Relaxed structures: R-3m Bi(0001) on Pm-3m KZnF3(110)

5 cells of Bi(0001) on 4 of KZnF3(110), with [10-10] along [001]; the film is strained by +3.0% and +0.9% in the plane and −2.4% along its normal. The learned potential PET-MAD placed the film on the substrate, for up to three pairs of terminations. DFT then relaxed up to 6 Å on each side of the interface, with the rest of the substrate held and the rest of the film rigid, and the same atoms of each slab alone.

The interface (Bi30F84K28Zn28), relaxed in r2SCAN+rVV10:
170
Lattice="-8.0688 0 0 -4.0344 -11.411 0 0 0 44.8" pbc="T T F"
F -10.085 -7.119 6.716
F -6.051 -7.119 6.716
F -6.051 -1.414 6.716
F -2.017 -1.414 6.716
K -8.07 -5.896 7.793
K -4.035 -5.896 7.793
K -8.07 -0.19 7.793
K -4.035 -0.19 7.793
F -8.071 -8.847 7.874
F -4.037 -8.847 7.874
Zn -10.088 -8.54 7.932
Zn -6.054 -8.54 7.932
F -8.071 -3.141 7.874
F -4.037 -3.141 7.874
Zn -6.054 -2.835 7.932
Zn -2.019 -2.835 7.932
F -10.086 -10.132 9.126
F -6.052 -10.132 9.126
F -6.052 -4.427 9.126
F -2.017 -4.427 9.126
F -10.089 -7.276 9.475
F -6.055 -7.276 9.475
F -6.055 -1.571 9.475
F -2.02 -1.571 9.475
F -8.068 -11.389 10.722
F -4.034 -11.389 10.722
K -8.069 -8.6 10.748
K -4.035 -8.6 10.748
F -8.068 -5.684 10.722
Zn -6.052 -5.708 10.717
F -4.034 -5.684 10.722
Zn -2.018 -5.708 10.717
K -8.069 -2.894 10.748
K -4.035 -2.894 10.748
Zn -6.052 -0.003 10.717
Zn -2.018 -0.003 10.717
F -10.086 -9.985 12.153
F -6.052 -9.985 12.153
F -10.086 -7.132 12.153
F -6.052 -7.132 12.153
F -6.052 -4.279 12.153
F -2.017 -4.279 12.153
F -6.052 -1.426 12.153
F -2.017 -1.426 12.153
Zn -10.086 -8.558 13.579
F -8.069 -8.558 13.579
Zn -6.052 -8.558 13.579
F -4.034 -8.558 13.579
K -8.069 -5.706 13.579
K -4.034 -5.706 13.579
F -8.069 -2.853 13.579
Zn -6.052 -2.853 13.579
F -4.034 -2.853 13.579
Zn -2.017 -2.853 13.579
K -4.034 0 13.579
K 0 0 13.579
F -10.086 -9.985 15.005
F -6.052 -9.985 15.005
F -10.086 -7.132 15.005
F -6.052 -7.132 15.005
F -6.052 -4.279 15.005
F -2.017 -4.279 15.005
F -6.052 -1.426 15.005
F -2.017 -1.426 15.005
K -8.069 -8.558 16.432
K -4.034 -8.558 16.432
F -8.069 -5.706 16.432
Zn -6.052 -5.706 16.432
F -4.034 -5.706 16.432
Zn -2.017 -5.706 16.432
K -8.069 -2.853 16.432
K -4.034 -2.853 16.432
Zn -6.052 0 16.432
F -4.034 0 16.432
Zn -2.017 0 16.432
F 0 0 16.432
F -10.086 -9.985 17.858
F -6.052 -9.985 17.858
F -10.086 -7.132 17.858
F -6.052 -7.132 17.858
F -6.052 -4.279 17.858
F -2.017 -4.279 17.858
F -6.052 -1.426 17.858
F -2.017 -1.426 17.858
Zn -10.086 -8.558 19.285
F -8.069 -8.558 19.285
Zn -6.052 -8.558 19.285
F -4.034 -8.558 19.285
K -8.069 -5.706 19.285
K -4.034 -5.706 19.285
F -8.069 -2.853 19.285
Zn -6.052 -2.853 19.285
F -4.034 -2.853 19.285
Zn -2.017 -2.853 19.285
K -4.034 0 19.285
K 0 0 19.285
F -10.086 -9.985 20.711
F -6.052 -9.985 20.711
F -10.086 -7.132 20.711
F -6.052 -7.132 20.711
F -6.052 -4.279 20.711
F -2.017 -4.279 20.711
F -6.052 -1.426 20.711
F -2.017 -1.426 20.711
F -8.066 -11.381 22.148
F -4.031 -11.378 22.128
K -8.067 -8.587 22.107
K -4.03 -8.592 22.109
F -8.067 -5.687 22.137
Zn -6.045 -5.707 22.142
F -4.03 -5.663 22.137
Zn -2.018 -5.71 22.141
K -8.064 -2.889 22.105
K -4.033 -2.878 22.109
Zn -6.047 -0.002 22.143
Zn -2.015 -0.001 22.142
F -10.109 -7.263 23.405
F -6.021 -7.273 23.386
F -6.064 -1.56 23.397
F -1.996 -1.561 23.394
F -10.092 -10.13 23.739
F -6.031 -10.133 23.739
F -6.053 -4.427 23.737
F -2.002 -4.429 23.736
F -8.059 -8.777 24.893
Zn -10.077 -8.543 24.949
Zn -6.045 -8.534 24.937
F -4.029 -3.085 24.908
Zn -6.047 -2.832 24.944
Zn -2.005 -2.838 24.934
F -4.028 -8.811 25.006
K -8.066 -5.885 24.962
K -4.017 -5.845 25.043
F -8.058 -3.09 24.968
K -8.061 -0.17 24.961
K -4.021 -0.153 25.048
F -6.065 -7.08 26.128
F -10.048 -7.119 26.175
F -6.025 -1.394 26.157
F -2.02 -1.416 26.157
Bi -4.075 -2.93 28.441
Bi -8.098 -9.745 28.461
Bi -4.067 -7.514 28.485
Bi -8.102 -5.177 28.514
Bi -8.101 -0.636 28.53
Bi -2.74 -0.636 30.04
Bi -10.761 -9.765 30.084
Bi -6.747 -7.481 30.054
Bi -2.732 -5.199 30.055
Bi -6.726 -2.92 30.074
Bi -5.402 -9.76 32.444
Bi -9.432 -7.476 32.441
Bi -5.399 -5.193 32.448
Bi -1.367 -2.915 32.442
Bi -5.396 -0.625 32.446
Bi -8.082 -9.759 34.009
Bi -4.048 -7.477 34.009
Bi -8.082 -5.195 34.009
Bi -4.048 -2.913 34.009
Bi -8.082 -0.631 34.009
Bi -10.733 -9.743 36.521
Bi -6.699 -7.461 36.521
Bi -2.664 -5.178 36.521
Bi -6.699 -2.896 36.521
Bi -2.664 -0.614 36.521
Bi -5.336 -9.746 38.078
Bi -9.37 -7.463 38.078
Bi -5.336 -5.181 38.078
Bi -1.302 -2.899 38.078
Bi -5.336 -0.617 38.078

The strained slab of R-3m Bi(0001) alone (Bi30), relaxed in r2SCAN+rVV10:
30
Lattice="-8.0688 0 0 -4.0344 -11.411 0 0 0 23.04" pbc="T T F"
Bi -8.068 -9.768 6.706
Bi -4.034 -7.486 6.706
Bi -8.068 -5.204 6.706
Bi -4.034 -2.922 6.706
Bi -8.068 -0.639 6.706
Bi -10.753 -9.768 8.294
Bi -6.719 -7.486 8.294
Bi -2.684 -5.203 8.294
Bi -6.719 -2.921 8.294
Bi -2.684 -0.639 8.294
Bi -5.348 -9.764 10.714
Bi -9.383 -7.481 10.714
Bi -5.348 -5.199 10.714
Bi -1.314 -2.917 10.714
Bi -5.348 -0.635 10.714
Bi -8.029 -9.765 12.28
Bi -3.995 -7.483 12.28
Bi -8.029 -5.201 12.28
Bi -3.995 -2.919 12.28
Bi -8.029 -0.636 12.28
Bi -10.68 -9.749 14.791
Bi -6.646 -7.466 14.791
Bi -2.611 -5.184 14.791
Bi -6.646 -2.902 14.791
Bi -2.611 -0.62 14.791
Bi -5.283 -9.751 16.348
Bi -9.318 -7.469 16.348
Bi -5.283 -5.187 16.348
Bi -1.249 -2.905 16.348
Bi -5.283 -0.623 16.348
